Relaxed structures: P4/nmm LaOF(100) on F-43m VFeSb(110)

1 cell of LaOF(100) on 1 of VFeSb(110), with [010] along [1-10]; the film is strained by +0.0% and −1.0% in the plane and +0.7% along its normal. The learned potential PET-MAD placed the film on the substrate, for up to three pairs of terminations. DFT then relaxed up to 6 Å on each side of the interface, with the rest of the substrate held and the rest of the film rigid, and the same atoms of each slab alone.

The interface (9 F, 11 Fe, 9 La, 9 O, 11 Sb and 11 V atoms), relaxed in r2SCAN+rVV10:
60
Lattice="4.0576 0 0 0 5.7383 0 0 0 53.76" pbc="T T F"
Sb 4.057 2.68 7.353
Fe 2.029 4.205 7.78
V 4.056 5.588 7.777
V 2.029 2.849 9.478
Fe 4.056 1.352 9.558
Sb 2.027 5.712 9.69
Sb 4.056 2.826 11.578
Fe 2.026 4.268 11.692
V 0.001 5.696 11.675
Sb 2.029 0 13.655
Fe 0 1.435 13.655
V 2.029 2.869 13.655
V 0 0 15.683
Sb 0 2.869 15.683
Fe 2.029 4.304 15.683
Sb 2.029 0 17.712
Fe 0 1.435 17.712
V 2.029 2.869 17.712
V 0 0 19.741
Sb 0 2.869 19.741
Fe 2.029 4.304 19.741
Sb 2.029 0 21.77
Fe 0 1.435 21.77
V 2.029 2.869 21.77
V 0 0.01 23.801
Sb 0 2.876 23.791
Fe 2.029 4.304 23.797
Sb 2.029 0.021 25.819
Fe 0 1.413 25.791
V 2.029 2.886 25.833
Fe 2.03 4.232 27.739
Sb 0.001 2.711 27.887
V 0.001 5.447 27.956
O 0.001 5.617 29.786
La 2.03 1.353 30.174
F 0.001 2.276 31.152
O 2.03 0.108 32.069
La 0.001 4.55 32.146
F 2.03 3.107 32.355
O 0.002 0.078 34.142
La 2.03 1.355 34.169
F 0.001 2.962 34.232
O 2.031 0.098 36.211
F 2.03 2.961 36.213
La 0.001 4.596 36.211
O 0 0.091 38.255
La 2.03 1.33 38.255
F 0.001 2.965 38.253
O 2.031 0.098 40.296
F 2.03 2.961 40.298
La 0.001 4.596 40.296
O 0 0.092 42.347
La 2.029 1.34 42.311
F 0.002 2.972 42.342
O 2.029 0.154 44.404
F 2.031 2.978 44.382
La 0 4.62 44.464
La 2.031 1.378 46.327
F 0.005 2.956 46.326
O 0.002 0.206 46.412

The strained slab of P4/nmm LaOF(100) alone (9 F, 9 La and 9 O atoms), relaxed in r2SCAN+rVV10:
27
Lattice="4.0576 0 0 0 5.7383 0 0 0 30.24" pbc="T T F"
O 0.004 0.264 6.995
F 0.004 2.985 7.041
La 2.033 1.399 7.107
La 0.004 4.635 8.913
O 2.033 0.156 8.989
F 2.033 2.997 9.011
O 0.004 0.12 11.032
F 0.004 2.995 11.032
La 2.033 1.37 11.062
O 2.033 0.114 13.074
F 2.032 2.977 13.076
La 0.004 4.613 13.074
O 0.003 0.107 15.118
La 2.032 1.346 15.118
F 0.004 2.982 15.116
O 2.033 0.114 17.16
F 2.032 2.977 17.161
La 0.004 4.613 17.16
O 0.003 0.108 19.21
La 2.032 1.357 19.174
F 0.005 2.989 19.205
F 2.033 2.995 21.245
O 2.032 0.171 21.268
La 0.003 4.636 21.327
La 2.034 1.394 23.19
F 0.008 2.972 23.189
O 0.004 0.223 23.275
